Relaxed structures from a DFT study of the etch step *RuF3 + *F → RuF4(g) (the Ru is an adatom, and takes F from the terrace) on Ru(0001) with 1.0 F per nm² on its terrace

They can include metastable forms and reference structures, such as a clean host or a free molecule. Learned potentials proposed many of the starting structures, and made any amorphous part.

A slab (4 F and 65 Ru atoms), relaxed in r2SCAN+rVV10 with the first 32 atoms held:
69
Lattice="10.788 0 0 -5.394 9.3427 0 0 0 22.5" pbc="T T F"
Ru 0 1.557 6
Ru 2.697 1.557 6
Ru 5.394 1.557 6
Ru 8.091 1.557 6
Ru -1.348 3.893 6
Ru 1.349 3.893 6
Ru 4.046 3.893 6
Ru 6.743 3.893 6
Ru -2.697 6.229 6
Ru 0 6.229 6
Ru 2.697 6.229 6
Ru 5.394 6.229 6
Ru -4.045 8.564 6
Ru -1.348 8.564 6
Ru 1.349 8.564 6
Ru 4.046 8.564 6
Ru 1.349 0.779 8.126
Ru 4.045 0.779 8.126
Ru 6.743 0.779 8.126
Ru 9.44 0.779 8.126
Ru 0 3.114 8.126
Ru 2.697 3.114 8.126
Ru 5.394 3.114 8.126
Ru 8.091 3.114 8.126
Ru -1.348 5.45 8.126
Ru 1.349 5.45 8.126
Ru 4.046 5.45 8.126
Ru 6.743 5.45 8.126
Ru -2.697 7.786 8.126
Ru 0 7.786 8.126
Ru 2.697 7.786 8.126
Ru 5.394 7.786 8.126
Ru -1.349 3.889 10.238
Ru 1.337 3.898 10.244
Ru 6.741 3.894 10.23
Ru -2.695 6.243 10.25
Ru -0.002 1.561 10.255
Ru 2.694 1.56 10.255
Ru 5.393 1.558 10.253
Ru 8.082 1.558 10.27
Ru 4.043 3.891 10.253
Ru -0.001 6.236 10.272
Ru 2.7 6.22 10.269
Ru 5.38 6.225 10.287
Ru -4.053 8.561 10.256
Ru -1.35 8.551 10.256
Ru 1.345 8.565 10.26
Ru 4.046 8.563 10.253
Ru 1.322 0.785 12.299
Ru 4.037 0.776 12.329
Ru 6.757 0.776 12.303
Ru 9.438 0.767 12.3
Ru 0.028 3.103 12.299
Ru 5.484 3.062 12.347
Ru 8.079 3.136 12.308
Ru -1.363 5.439 12.304
Ru 1.317 5.471 12.302
Ru 6.789 5.469 12.291
Ru -2.713 7.809 12.293
Ru 0.014 7.784 12.299
Ru 2.686 7.793 12.3
Ru 5.389 7.804 12.302
Ru 2.571 3.064 12.352
Ru 4.033 5.504 12.369
F -2.669 4.69 13.937
Ru 4.062 3.423 14.198
F 4.034 1.354 14.326
F 4.09 5.403 14.447
F 4.085 3.255 16.049

A slab (4 F and 65 Ru atoms), relaxed in r2SCAN+rVV10 with the first 32 atoms held:
69
Lattice="10.788 0 0 -5.394 9.3427 0 0 0 22.5" pbc="T T F"
Ru 0 1.557 6
Ru 2.697 1.557 6
Ru 5.394 1.557 6
Ru 8.091 1.557 6
Ru -1.348 3.893 6
Ru 1.349 3.893 6
Ru 4.046 3.893 6
Ru 6.743 3.893 6
Ru -2.697 6.229 6
Ru 0 6.229 6
Ru 2.697 6.229 6
Ru 5.394 6.229 6
Ru -4.045 8.564 6
Ru -1.348 8.564 6
Ru 1.349 8.564 6
Ru 4.046 8.564 6
Ru 1.349 0.779 8.126
Ru 4.045 0.779 8.126
Ru 6.743 0.779 8.126
Ru 9.44 0.779 8.126
Ru 0 3.114 8.126
Ru 2.697 3.114 8.126
Ru 5.394 3.114 8.126
Ru 8.091 3.114 8.126
Ru -1.348 5.45 8.126
Ru 1.349 5.45 8.126
Ru 4.046 5.45 8.126
Ru 6.743 5.45 8.126
Ru -2.697 7.786 8.126
Ru 0 7.786 8.126
Ru 2.697 7.786 8.126
Ru 5.394 7.786 8.126
Ru 8.093 1.558 10.222
Ru -1.362 3.904 10.247
Ru 4.049 3.898 10.244
Ru 0 1.55 10.262
Ru 2.699 1.558 10.258
Ru 5.386 1.553 10.261
Ru 1.344 3.891 10.254
Ru 6.745 3.898 10.253
Ru -2.7 6.24 10.26
Ru 0.007 6.224 10.27
Ru 2.689 6.219 10.269
Ru 5.394 6.236 10.263
Ru -4.045 8.547 10.255
Ru -1.349 8.561 10.256
Ru 1.338 8.565 10.255
Ru 4.05 8.566 10.262
Ru 1.354 0.776 12.326
Ru 4.061 0.782 12.3
Ru 6.749 0.79 12.314
Ru 9.402 0.797 12.304
Ru -0.08 3.087 12.329
Ru 5.359 3.137 12.294
Ru 8.095 3.105 12.313
Ru -1.389 5.482 12.298
Ru 4.085 5.476 12.3
Ru 6.736 5.458 12.298
Ru -2.688 7.778 12.303
Ru -0.016 7.786 12.3
Ru 2.704 7.762 12.288
Ru 5.387 7.766 12.299
Ru 2.812 3.065 12.352
Ru 1.348 5.505 12.368
F 8.086 1.545 13.938
Ru 1.327 3.442 14.199
F 1.333 1.369 14.317
F 1.323 5.422 14.451
F 1.282 3.27 16.049

A slab (4 F and 65 Ru atoms), relaxed in r2SCAN+rVV10 with the first 32 atoms held:
69
Lattice="10.788 0 0 -5.394 9.3427 0 0 0 22.5" pbc="T T F"
Ru 0 1.557 6
Ru 2.697 1.557 6
Ru 5.394 1.557 6
Ru 8.091 1.557 6
Ru -1.348 3.893 6
Ru 1.349 3.893 6
Ru 4.046 3.893 6
Ru 6.743 3.893 6
Ru -2.697 6.229 6
Ru 0 6.229 6
Ru 2.697 6.229 6
Ru 5.394 6.229 6
Ru -4.045 8.564 6
Ru -1.348 8.564 6
Ru 1.349 8.564 6
Ru 4.046 8.564 6
Ru 1.349 0.779 8.126
Ru 4.045 0.779 8.126
Ru 6.743 0.779 8.126
Ru 9.44 0.779 8.126
Ru 0 3.114 8.126
Ru 2.697 3.114 8.126
Ru 5.394 3.114 8.126
Ru 8.091 3.114 8.126
Ru -1.348 5.45 8.126
Ru 1.349 5.45 8.126
Ru 4.046 5.45 8.126
Ru 6.743 5.45 8.126
Ru -2.697 7.786 8.126
Ru 0 7.786 8.126
Ru 2.697 7.786 8.126
Ru 5.394 7.786 8.126
Ru 5.392 1.55 10.244
Ru -0.016 6.225 10.249
Ru 2.693 6.231 10.23
Ru 1.35 8.572 10.238
Ru -0.001 1.562 10.254
Ru 2.702 1.567 10.269
Ru 8.086 1.557 10.255
Ru -1.344 3.893 10.256
Ru 1.356 3.887 10.287
Ru 4.044 3.898 10.253
Ru 6.738 3.893 10.254
Ru -2.687 6.238 10.256
Ru 5.392 6.231 10.253
Ru -4.048 8.565 10.259
Ru -1.358 8.564 10.274
Ru 4.047 8.56 10.27
Ru 4.04 0.745 12.302
Ru 1.346 0.771 12.3
Ru 6.734 0.814 12.299
Ru 9.447 0.79 12.301
Ru -0.019 3.106 12.303
Ru 8.095 3.093 12.299
Ru -1.364 5.43 12.292
Ru 1.307 5.487 12.294
Ru 6.746 5.451 12.33
Ru 4.043 5.56 12.345
Ru -2.708 7.804 12.3
Ru 0.016 7.784 12.302
Ru 2.682 7.77 12.308
Ru 5.387 7.805 12.302
Ru 5.495 3.037 12.352
Ru 2.654 3.082 12.368
F 1.322 7.009 13.937
Ru 4.435 4.154 14.198
F 6.244 5.161 14.326
F 2.708 3.187 14.447
F 4.56 4.274 16.049

A molecule (4 F and 1 Ru atoms, net moment 4 μB), relaxed in r2SCAN+rVV10:
5
pbc="F F F"
Ru 0 0.001 0.001
F 0.729 -1.425 0.92
F -1.673 -0.772 0.122
F 1.631 0.864 0.036
F -0.687 1.331 -1.079

A slab (4 F and 65 Ru atoms), relaxed in r2SCAN+rVV10 with the first 32 atoms held:
69
Lattice="10.788 0 0 -5.394 9.3427 0 0 0 22.5" pbc="T T F"
Ru 0 1.557 6
Ru 2.697 1.557 6
Ru 5.394 1.557 6
Ru 8.091 1.557 6
Ru -1.348 3.893 6
Ru 1.349 3.893 6
Ru 4.046 3.893 6
Ru 6.743 3.893 6
Ru -2.697 6.229 6
Ru 0 6.229 6
Ru 2.697 6.229 6
Ru 5.394 6.229 6
Ru -4.045 8.564 6
Ru -1.348 8.564 6
Ru 1.349 8.564 6
Ru 4.046 8.564 6
Ru 1.349 0.779 8.126
Ru 4.045 0.779 8.126
Ru 6.743 0.779 8.126
Ru 9.44 0.779 8.126
Ru 0 3.114 8.126
Ru 2.697 3.114 8.126
Ru 5.394 3.114 8.126
Ru 8.091 3.114 8.126
Ru -1.348 5.45 8.126
Ru 1.349 5.45 8.126
Ru 4.046 5.45 8.126
Ru 6.743 5.45 8.126
Ru -2.697 7.786 8.126
Ru 0 7.786 8.126
Ru 2.697 7.786 8.126
Ru 5.394 7.786 8.126
Ru -0.004 1.563 10.245
Ru 2.694 1.555 10.232
Ru 8.085 1.561 10.245
Ru 5.394 6.232 10.232
Ru 4.038 8.565 10.245
Ru 5.389 1.567 10.261
Ru -1.354 3.893 10.258
Ru 1.352 3.898 10.275
Ru 4.036 3.898 10.285
Ru 6.732 3.892 10.261
Ru -2.696 6.229 10.258
Ru -0.008 6.233 10.257
Ru 2.694 6.223 10.275
Ru -4.057 8.57 10.258
Ru -1.348 8.563 10.258
Ru 1.346 8.569 10.258
Ru 4.045 0.728 12.289
Ru 1.349 0.768 12.278
Ru 6.749 0.778 12.295
Ru 9.422 0.788 12.296
Ru -0.047 3.102 12.291
Ru 8.094 3.109 12.295
Ru -1.371 5.451 12.295
Ru 1.319 5.466 12.347
Ru 6.786 5.475 12.289
Ru -2.71 7.793 12.293
Ru -0.013 7.804 12.295
Ru 2.685 7.833 12.291
Ru 5.403 7.79 12.278
Ru 2.615 3.051 12.372
Ru 5.428 3.094 12.355
Ru 4.06 5.553 12.372
F 2.401 2.541 14.432
F 5.17 3.241 14.445
Ru 3.419 4.255 14.391
F 1.661 5.27 14.435
F 4.393 5.994 14.432

A slab (4 F and 65 Ru atoms), relaxed in r2SCAN+rVV10 with the first 32 atoms held:
69
Lattice="10.788 0 0 -5.394 9.3427 0 0 0 22.5" pbc="T T F"
Ru 0 1.557 6
Ru 2.697 1.557 6
Ru 5.394 1.557 6
Ru 8.091 1.557 6
Ru -1.348 3.893 6
Ru 1.349 3.893 6
Ru 4.046 3.893 6
Ru 6.743 3.893 6
Ru -2.697 6.229 6
Ru 0 6.229 6
Ru 2.697 6.229 6
Ru 5.394 6.229 6
Ru -4.045 8.564 6
Ru -1.348 8.564 6
Ru 1.349 8.564 6
Ru 4.046 8.564 6
Ru 1.349 0.779 8.126
Ru 4.045 0.779 8.126
Ru 6.743 0.779 8.126
Ru 9.44 0.779 8.126
Ru 0 3.114 8.126
Ru 2.697 3.114 8.126
Ru 5.394 3.114 8.126
Ru 8.091 3.114 8.126
Ru -1.348 5.45 8.126
Ru 1.349 5.45 8.126
Ru 4.046 5.45 8.126
Ru 6.743 5.45 8.126
Ru -2.697 7.786 8.126
Ru 0 7.786 8.126
Ru 2.697 7.786 8.126
Ru 5.394 7.786 8.126
Ru 5.391 1.536 10.231
Ru 0.003 1.56 10.247
Ru 6.759 3.907 10.232
Ru 4.044 8.56 10.247
Ru 2.699 1.56 10.278
Ru 8.091 1.557 10.25
Ru -1.349 3.892 10.252
Ru 1.354 3.892 10.258
Ru 4.036 3.898 10.25
Ru -2.702 6.239 10.272
Ru -0.009 6.233 10.263
Ru 2.7 6.223 10.258
Ru 5.392 6.225 10.278
Ru -4.048 8.566 10.268
Ru -1.36 8.563 10.272
Ru 1.349 8.564 10.252
Ru 5.488 3.06 12.233
Ru 1.324 0.77 12.3
Ru 6.757 0.797 12.283
Ru 9.446 0.775 12.297
Ru -0.016 3.126 12.291
Ru 8.082 3.092 12.283
Ru -1.34 5.449 12.298
Ru 1.28 5.489 12.296
Ru -2.707 7.791 12.311
Ru 0.005 7.779 12.298
Ru 2.679 7.794 12.291
Ru 5.389 7.811 12.3
Ru 4.062 0.785 12.358
Ru 2.615 3.09 12.372
Ru 6.745 5.433 12.358
Ru 4.025 5.533 12.372
Ru 4.339 3.724 14.292
F 4.517 1.661 14.36
F 6.215 4.601 14.361
F 2.438 3.148 14.462
F 3.885 5.657 14.462

A slab (4 F and 65 Ru atoms), relaxed in r2SCAN+rVV10 with the first 32 atoms held:
69
Lattice="10.788 0 0 -5.394 9.3427 0 0 0 22.5" pbc="T T F"
Ru 0 1.557 6
Ru 2.697 1.557 6
Ru 5.394 1.557 6
Ru 8.091 1.557 6
Ru -1.348 3.893 6
Ru 1.349 3.893 6
Ru 4.046 3.893 6
Ru 6.743 3.893 6
Ru -2.697 6.229 6
Ru 0 6.229 6
Ru 2.697 6.229 6
Ru 5.394 6.229 6
Ru -4.045 8.564 6
Ru -1.348 8.564 6
Ru 1.349 8.564 6
Ru 4.046 8.564 6
Ru 1.349 0.779 8.126
Ru 4.045 0.779 8.126
Ru 6.743 0.779 8.126
Ru 9.44 0.779 8.126
Ru 0 3.114 8.126
Ru 2.697 3.114 8.126
Ru 5.394 3.114 8.126
Ru 8.091 3.114 8.126
Ru -1.348 5.45 8.126
Ru 1.349 5.45 8.126
Ru 4.046 5.45 8.126
Ru 6.743 5.45 8.126
Ru -2.697 7.786 8.126
Ru 0 7.786 8.126
Ru 2.697 7.786 8.126
Ru 5.394 7.786 8.126
Ru 2.698 6.208 10.238
Ru 1.33 8.578 10.239
Ru 4.074 8.583 10.199
Ru -0.002 1.564 10.265
Ru 2.698 1.56 10.27
Ru 5.402 1.556 10.28
Ru 8.078 1.56 10.26
Ru -1.351 3.891 10.255
Ru 1.347 3.897 10.25
Ru 4.047 3.905 10.28
Ru 6.736 3.891 10.253
Ru -2.701 6.231 10.256
Ru 0.003 6.234 10.28
Ru 5.388 6.218 10.26
Ru -4.041 8.563 10.264
Ru -1.35 8.564 10.251
Ru 2.71 7.796 12.189
Ru 1.353 0.785 12.308
Ru 4.015 0.792 12.301
Ru 9.449 0.774 12.279
Ru -0.008 3.099 12.293
Ru 2.691 3.086 12.301
Ru 5.393 3.117 12.313
Ru 8.086 3.132 12.304
Ru -1.409 5.418 12.292
Ru 6.751 5.441 12.304
Ru -2.717 7.79 12.294
Ru 5.393 7.801 12.279
Ru 6.77 0.777 12.361
Ru 1.32 5.406 12.387
Ru 4.055 5.48 12.362
Ru -0.055 7.79 12.381
Ru 1.718 7.222 14.335
F 3.601 6.368 14.357
F 1.92 9.279 14.361
F 1.246 5.289 14.484
F -0.193 7.782 14.48
